Relaxed point defects in Cu2CdGeTe3Se (Cm)

Each is one defect in a periodic cell, named by the atoms that it adds and removes. Nearby atoms may have rearranged, and its site needn't be the most stable one. Unless it was free, the lattice is the bulk crystal's, which may come from another functional.

Ta in place of one Cu atom (Cd6Cu11Ge6Se6TaTe18, charge +4), loosely relaxed in r2SCAN+rVV10:
48
Lattice="-4.2197 -8.5692 5.8391 4.2197 -8.5692 -5.8391 8.6083 -4.2846 5.8458" pbc="T T T"
Se 4.087 -8.671 -4.433
Te 6.456 -10.821 -1.352
Te 2.183 -10.644 -1.306
Te 2.105 -6.554 -1.288
Cu 4.325 -10.792 0.044
Ta 0.027 -15.168 0.067
Cu 4.314 -14.822 0.081
Cu 8.556 -10.649 0.09
Cu 4.249 -6.285 0.055
Te 8.715 -12.914 1.212
Te 4.48 -8.538 1.232
Te 0.195 -4.276 1.226
Te 0.168 -12.849 1.3
Se 4.23 -12.811 1.296
Se -0.102 -8.61 1.262
Se 8.431 -8.557 1.257
Se 4.155 -4.258 1.281
Ge 6.575 -17.003 2.734
Cd 6.38 -4.433 2.691
Cd 6.424 -12.814 2.831
Cd 2.129 -8.567 2.765
Ge 6.551 -8.571 2.818
Ge 2.28 -4.26 2.829
Cd 2.265 -17.122 2.884
Ge 10.661 -12.864 2.946
Ge 2.424 -12.842 2.891
Cd 10.492 -8.633 2.884
Te 6.483 -19.164 4.424
Te -2.004 -6.533 4.42
Te 2.144 -6.307 4.423
Te 6.426 -15.094 4.486
Te 2.144 -14.864 4.495
Te 2.186 -10.808 4.465
Te -2.062 -10.629 4.47
Te 6.479 -10.574 4.472
Te 6.441 -6.549 4.478
Cu 4.278 -15.104 5.838
Cu 8.583 -14.881 5.769
Cu 0.058 -10.834 5.837
Cu 4.333 -10.579 5.814
Cu 4.265 -6.566 5.796
Cu 8.609 -6.326 5.786
Cu 8.558 -10.84 5.904
Te 4.508 -12.831 7.014
Te 0.263 -8.577 7.018
Se 4.24 -8.569 7.073
Cd 6.42 -8.441 8.535
Ge 6.596 -12.984 8.577

Ta in place of one Cu atom (Cd6Cu11Ge6Se6TaTe18, charge +2), loosely relaxed in r2SCAN+rVV10:
48
Lattice="-4.2197 -8.5692 5.8391 4.2197 -8.5692 -5.8391 8.6083 -4.2846 5.8458" pbc="T T T"
Se 4.142 -8.639 -4.494
Ge 2.125 -8.591 -2.925
Te 6.438 -10.809 -1.35
Te 2.149 -10.597 -1.258
Te 2.082 -6.555 -1.3
Ta -0.031 -15.105 0.078
Cu 4.322 -14.817 0.105
Cu 4.318 -10.779 0.058
Cu 8.547 -10.646 0.084
Cu 4.215 -6.288 0.057
Te 8.72 -12.892 1.249
Se 4.221 -12.807 1.311
Se -0.111 -8.617 1.266
Se 8.424 -8.575 1.276
Te 4.466 -8.53 1.257
Te 0.172 -4.288 1.26
Se 4.144 -4.251 1.278
Te 0.133 -12.789 1.36
Ge 6.572 -17.074 2.746
Cd 6.396 -4.44 2.653
Cd 2.09 -8.581 2.777
Ge 6.545 -8.571 2.838
Ge 2.275 -4.258 2.838
Cd 2.244 -17.112 2.855
Ge 2.366 -12.808 2.882
Cd 6.409 -12.847 2.86
Cd 10.49 -8.595 2.911
Te 6.443 -19.225 4.376
Te 2.138 -6.306 4.435
Te 6.4 -15.138 4.483
Te 2.118 -14.861 4.48
Te 2.181 -10.787 4.504
Te -2.077 -10.583 4.46
Te 6.465 -10.582 4.487
Te -2.057 -6.477 4.497
Te 6.44 -6.538 4.482
Cu 4.24 -15.149 5.817
Cu 8.527 -14.884 5.795
Cu 0.029 -10.824 5.841
Cu 4.321 -10.568 5.844
Cu 4.262 -6.534 5.8
Cu 8.608 -6.369 5.795
Cu 8.546 -10.844 5.922
Te 4.519 -12.866 6.991
Te 0.256 -8.561 7.011
Se 4.265 -8.547 7.095
Ge 6.578 -12.875 8.612
Cd 6.414 -8.428 8.622

Ta in place of one Cu atom (Cd6Cu11Ge6Se6TaTe18, atomic moments summing to 1.3 μB), loosely relaxed in r2SCAN+rVV10:
48
Lattice="-4.2197 -8.5692 5.8391 4.2197 -8.5692 -5.8391 8.6083 -4.2846 5.8458" pbc="T T T"
Se 4.373 -8.645 -4.663
Ge 2.293 -8.659 -2.988
Te 6.394 -10.808 -1.37
Te 2.082 -6.607 -1.31
Te 2.099 -10.63 -1.226
Ta 0.021 -15.083 0.023
Cu 4.203 -6.317 0.046
Cu 4.338 -14.81 0.078
Cu 4.284 -10.84 0.051
Cu 8.487 -10.662 0.071
Cu -0.052 -6.554 0.074
Se -0.076 -8.62 1.241
Te 4.443 -8.575 1.245
Te 0.182 -4.268 1.225
Te 8.732 -12.886 1.278
Te 0.029 -12.797 1.316
Se 4.256 -12.832 1.343
Se 8.389 -8.6 1.273
Se 4.152 -4.266 1.266
Ge 6.57 -17.109 2.757
Cd 10.666 -16.962 2.774
Cd 6.433 -12.853 2.848
Ge -1.978 -8.57 2.764
Cd 2.088 -8.591 2.797
Ge 6.516 -8.581 2.835
Ge 2.27 -4.252 2.817
Cd 2.264 -17.074 2.876
Ge 2.307 -12.795 2.854
Cd 10.471 -8.697 2.883
Te 6.371 -19.237 4.411
Te -1.996 -10.639 4.366
Te -1.983 -6.42 4.441
Te 2.176 -6.3 4.428
Te 6.381 -15.14 4.468
Te 2.126 -14.847 4.505
Te 2.236 -10.774 4.535
Te 6.471 -10.591 4.492
Te 6.472 -6.538 4.468
Cu 8.689 -6.385 5.69
Cu 8.492 -14.897 5.811
Cu 0.063 -10.82 5.838
Cu 4.305 -6.505 5.804
Cu 4.248 -15.156 5.851
Cu 4.363 -10.569 5.904
Te 4.528 -12.882 7.02
Te 0.254 -8.55 7.014
Se 4.279 -8.521 7.101
Cd 2.17 -12.95 8.526

Ta in place of one Cu atom (Cd6Cu11Ge6Se6TaTe18, charge -2), loosely relaxed in r2SCAN+rVV10:
48
Lattice="-4.2197 -8.5692 5.8391 4.2197 -8.5692 -5.8391 8.6083 -4.2846 5.8458" pbc="T T T"
Se 4.57 -8.65 -4.738
Ge 2.384 -8.727 -3.025
Te 6.369 -10.792 -1.385
Te 2.095 -6.655 -1.322
Te 2.083 -10.663 -1.162
Cu 8.493 -10.692 0.013
Cu 4.233 -6.379 -0.002
Cu 4.317 -14.804 0.053
Cu 4.283 -10.882 0.083
Cu -0.01 -6.61 0.089
Te -0.305 -12.909 1.146
Se -0.017 -8.696 1.23
Se 8.339 -8.634 1.239
Te 0.183 -4.271 1.194
Se 4.117 -4.306 1.219
Te 8.723 -12.88 1.291
Te 4.42 -8.607 1.261
Se 4.272 -12.858 1.384
Ge 6.555 -17.118 2.733
Ge 2.149 -12.692 2.75
Cd 10.683 -16.884 2.752
Cd 6.43 -12.821 2.823
Cd 2.096 -8.634 2.847
Ge 6.499 -8.613 2.839
Ge -1.896 -8.531 2.803
Ge 2.257 -4.238 2.795
Cd 10.357 -8.758 2.918
Cd 2.303 -16.99 2.956
Te 6.356 -19.352 4.316
Te -1.914 -10.695 4.311
Te 6.336 -15.114 4.419
Te 2.155 -6.294 4.399
Te 2.17 -14.745 4.512
Te 6.496 -10.601 4.528
Te 6.496 -6.548 4.454
Te -2.039 -6.292 4.459
Te 2.31 -10.751 4.616
Cu 8.755 -6.389 5.621
Ta 8.569 -19.432 5.798
Cu 8.438 -14.929 5.752
Cu 4.301 -6.454 5.759
Cu 4.268 -15.158 5.886
Cu 0.104 -10.823 5.86
Cu 4.418 -10.557 5.999
Te 0.204 -8.534 7.007
Te 4.581 -12.892 7.061
Se 4.295 -8.453 7.091
Cd 2.153 -13.025 8.432

Ta in place of one Cu atom (Cd6Cu11Ge6Se6TaTe18, charge -1, atomic moments summing to 0.7 μB), loosely relaxed in r2SCAN+rVV10:
48
Lattice="-4.2197 -8.5692 5.8391 4.2197 -8.5692 -5.8391 8.6083 -4.2846 5.8458" pbc="T T T"
Se 4.527 -8.666 -4.744
Ge 2.367 -8.717 -3.022
Te 6.359 -10.793 -1.38
Te 2.084 -6.662 -1.302
Te 2.045 -10.641 -1.165
Cu 4.344 -14.822 0.03
Cu 8.482 -10.67 0.031
Cu 4.217 -6.361 0.026
Cu 4.255 -10.886 0.063
Cu -0.026 -6.576 0.103
Te -0.189 -12.906 1.148
Te 4.442 -8.612 1.243
Te 0.172 -4.26 1.218
Se 4.126 -4.285 1.227
Se 4.262 -12.873 1.347
Te 8.728 -12.866 1.289
Se -0.058 -8.637 1.28
Se 8.374 -8.612 1.26
Ge 6.557 -17.09 2.735
Cd 10.672 -16.914 2.789
Cd 6.42 -12.839 2.811
Ge 2.193 -12.716 2.757
Ge -1.96 -8.61 2.789
Cd 2.12 -8.616 2.841
Ge 6.511 -8.611 2.835
Ge 2.264 -4.231 2.801
Cd 2.287 -17.011 2.93
Cd 10.424 -8.767 2.904
Te 6.327 -19.285 4.304
Te -1.925 -10.698 4.349
Te 6.34 -15.123 4.437
Te 6.488 -6.543 4.447
Te -1.977 -6.419 4.39
Te 2.193 -6.285 4.398
Te 2.131 -14.765 4.496
Te 6.49 -10.608 4.514
Te 2.304 -10.759 4.587
Cu 8.728 -6.408 5.629
Ta 8.59 -19.444 5.771
Cu 8.419 -14.879 5.814
Cu 4.321 -6.457 5.784
Cu 4.232 -15.161 5.854
Cu 0.122 -10.811 5.862
Cu 4.411 -10.547 5.981
Te 4.566 -12.891 7.028
Te 0.228 -8.532 7.015
Se 4.292 -8.465 7.107
Cd 2.154 -13.001 8.449

Ta in place of one Cu atom (Cd6Cu11Ge6Se6TaTe18, charge +1, atomic moments summing to 0.7 μB), loosely relaxed in r2SCAN+rVV10:
48
Lattice="-4.2197 -8.5692 5.8391 4.2197 -8.5692 -5.8391 8.6083 -4.2846 5.8458" pbc="T T T"
Se 4.225 -8.675 -4.58
Ge 2.22 -8.623 -2.962
Te 6.405 -10.818 -1.363
Te 2.12 -10.61 -1.268
Te 2.113 -6.571 -1.334
Cu 4.282 -10.818 0.045
Cu 4.226 -6.295 0.048
Ta 0.011 -15.099 0.065
Cu 4.336 -14.819 0.098
Cu 8.498 -10.659 0.075
Se -0.089 -8.602 1.245
Te 4.463 -8.555 1.236
Te 0.188 -4.291 1.227
Te 8.745 -12.893 1.261
Te 0.144 -12.753 1.343
Se 4.237 -12.823 1.334
Se 8.421 -8.592 1.271
Se 4.163 -4.261 1.277
Cd 2.242 -17.12 2.836
Ge 6.59 -17.123 2.756
Cd 2.096 -8.58 2.774
Ge 6.541 -8.577 2.825
Ge 2.278 -4.263 2.824
Cd 6.437 -12.859 2.868
Ge 2.355 -12.817 2.881
Cd 10.524 -8.612 2.881
Te 6.395 -19.233 4.426
Te -2.048 -10.585 4.415
Te 2.163 -6.306 4.437
Te 6.408 -15.157 4.471
Te 2.132 -14.874 4.477
Te 2.196 -10.787 4.503
Te 6.472 -10.585 4.482
Te -1.996 -6.45 4.481
Te 6.444 -6.545 4.462
Cu 8.63 -6.395 5.732
Cu 4.255 -15.164 5.817
Cu 8.518 -14.874 5.803
Cu 0.037 -10.828 5.84
Cu 4.33 -10.576 5.848
Cu 4.284 -6.528 5.811
Cu 8.578 -10.843 5.879
Te 4.52 -12.879 6.99
Te 0.273 -8.563 7.014
Se 4.281 -8.55 7.09
Cd 2.187 -12.958 8.529
Ge 6.603 -12.839 8.599
Cd 6.444 -8.438 8.613

Ta in place of one Cu atom (Cd6Cu11Ge6Se6TaTe18, charge +3, atomic moments summing to 0.7 μB), loosely relaxed in r2SCAN+rVV10:
48
Lattice="-4.2197 -8.5692 5.8391 4.2197 -8.5692 -5.8391 8.6083 -4.2846 5.8458" pbc="T T T"
Se 4.113 -8.672 -4.429
Te 6.465 -10.829 -1.346
Te 2.174 -10.628 -1.296
Te 2.104 -6.554 -1.308
Cu 4.33 -10.785 0.041
Ta -0.008 -15.152 0.064
Cu 4.311 -14.827 0.083
Cu 8.578 -10.651 0.081
Cu 4.234 -6.292 0.051
Te 8.713 -12.907 1.227
Te 4.476 -8.539 1.24
Te 0.187 -4.279 1.226
Te 0.154 -12.803 1.325
Se 4.218 -12.814 1.285
Se -0.105 -8.605 1.262
Se 8.43 -8.563 1.258
Se 4.147 -4.259 1.269
Ge 6.579 -17.024 2.728
Cd 6.385 -4.453 2.656
Cd 6.401 -12.83 2.833
Cd 2.114 -8.582 2.77
Ge 6.552 -8.575 2.822
Ge 2.276 -4.263 2.824
Cd 2.271 -17.134 2.878
Ge 10.683 -12.871 2.929
Ge 2.391 -12.835 2.872
Cd 10.492 -8.614 2.884
Te 6.447 -19.195 4.348
Te -2.018 -6.528 4.417
Te 2.136 -6.31 4.422
Te 6.408 -15.112 4.474
Te 2.126 -14.867 4.477
Te 2.181 -10.812 4.477
Te -2.072 -10.61 4.464
Te 6.473 -10.581 4.472
Te 6.442 -6.548 4.473
Cu 4.253 -15.12 5.826
Cu 8.556 -14.865 5.761
Cu 0.042 -10.831 5.834
Cu 4.326 -10.576 5.82
Cu 4.261 -6.551 5.783
Cu 8.606 -6.33 5.79
Cu 8.563 -10.842 5.89
Te 4.515 -12.846 6.997
Te 0.263 -8.576 7.009
Se 4.253 -8.558 7.071
Ge 6.583 -12.952 8.583
Cd 6.42 -8.437 8.561
